Relaxed crystal structures

Pm2SnI2 (R-3m), relaxed in optB86b-vdW:
{"group": "R-3m", "cell": {"a": 4.416, "c": 32.312}, "sites": [["Pm", "6c", 0, 0, 0.388], ["Sn", "3a", 0, 0, 0], ["I", "6c", 0, 0, 0.218]]}

Y2SnI2 (R-3m), relaxed in optB86b-vdW:
{"group": "R-3m", "cell": {"a": 4.329, "c": 31.79}, "sites": [["Y", "6c", 0, 0, 0.3867], ["Sn", "3a", 0, 0, 0], ["I", "6c", 0, 0, 0.2194]]}

La2TeI2 (R-3m), relaxed in optB86b-vdW:
{"group": "R-3m", "cell": {"a": 4.49, "c": 32.748}, "sites": [["La", "6c", 0, 0, 0.3878], ["Te", "3a", 0, 0, 0], ["I", "6c", 0, 0, 0.2169]]}

La2RuI2 (R-3m), relaxed in optB86b-vdW:
{"group": "R-3m", "cell": {"a": 4.277, "c": 32.367}, "sites": [["La", "6c", 0, 0, 0.3812], ["Ru", "3a", 0, 0, 0], ["I", "6c", 0, 0, 0.2183]]}

La2RuI2 (R3m), relaxed in optB86b-vdW:
{"group": "R3m", "cell": {"a": 4.163, "c": 33.598}, "sites": [["Ru", "3a", 0, 0, 0], ["La", "3a", 0, 0, 0.3833], ["La", "3a", 0, 0, 0.2833], ["I", "3a", 0, 0, 0.7829], ["I", "3a", 0, 0, 0.5505]]}

Y2GaI2 (R-3m), relaxed in optB86b-vdW:
{"group": "R-3m", "cell": {"a": 4.047, "c": 33.378}, "sites": [["Y", "6c", 0, 0, 0.3861], ["Ga", "3a", 0, 0, 0], ["I", "6c", 0, 0, 0.2195]]}

Y2AsI2 (R-3m), relaxed in optB86b-vdW:
{"group": "R-3m", "cell": {"a": 4.138, "c": 31.389}, "sites": [["Y", "6c", 0, 0, 0.3822], ["As", "3a", 0, 0, 0], ["I", "6c", 0, 0, 0.2204]]}

Sc2AsI2 (R-3m), relaxed in optB86b-vdW:
{"group": "R-3m", "cell": {"a": 3.951, "c": 30.38}, "sites": [["Sc", "6c", 0, 0, 0.3802], ["As", "3a", 0, 0, 0], ["I", "6c", 0, 0, 0.2238]]}

Sc2BI2 (R-3m), relaxed in optB86b-vdW:
{"group": "R-3m", "cell": {"a": 3.691, "c": 30.781}, "sites": [["Sc", "6c", 0, 0, 0.3769], ["B", "3a", 0, 0, 0], ["I", "6c", 0, 0, 0.2246]]}

Sc2SiI2 (R-3m), relaxed in optB86b-vdW:
{"group": "R-3m", "cell": {"a": 3.951, "c": 30.577}, "sites": [["Sc", "6c", 0, 0, 0.3811], ["Si", "3a", 0, 0, 0], ["I", "6c", 0, 0, 0.2234]]}

Lu2AsI2 (R-3m), relaxed in optB86b-vdW:
{"group": "R-3m", "cell": {"a": 4.06, "c": 31.037}, "sites": [["Lu", "6c", 0, 0, 0.3809], ["As", "3a", 0, 0, 0], ["I", "6c", 0, 0, 0.2221]]}

Y2AsI2 (R-3m), relaxed in vdW-DF-cx:
{"group": "R-3m", "cell": {"a": 4.121, "c": 31.326}, "sites": [["Y", "6c", 0, 0, 0.3823], ["As", "3a", 0, 0, 0], ["I", "6c", 0, 0, 0.2204]]}
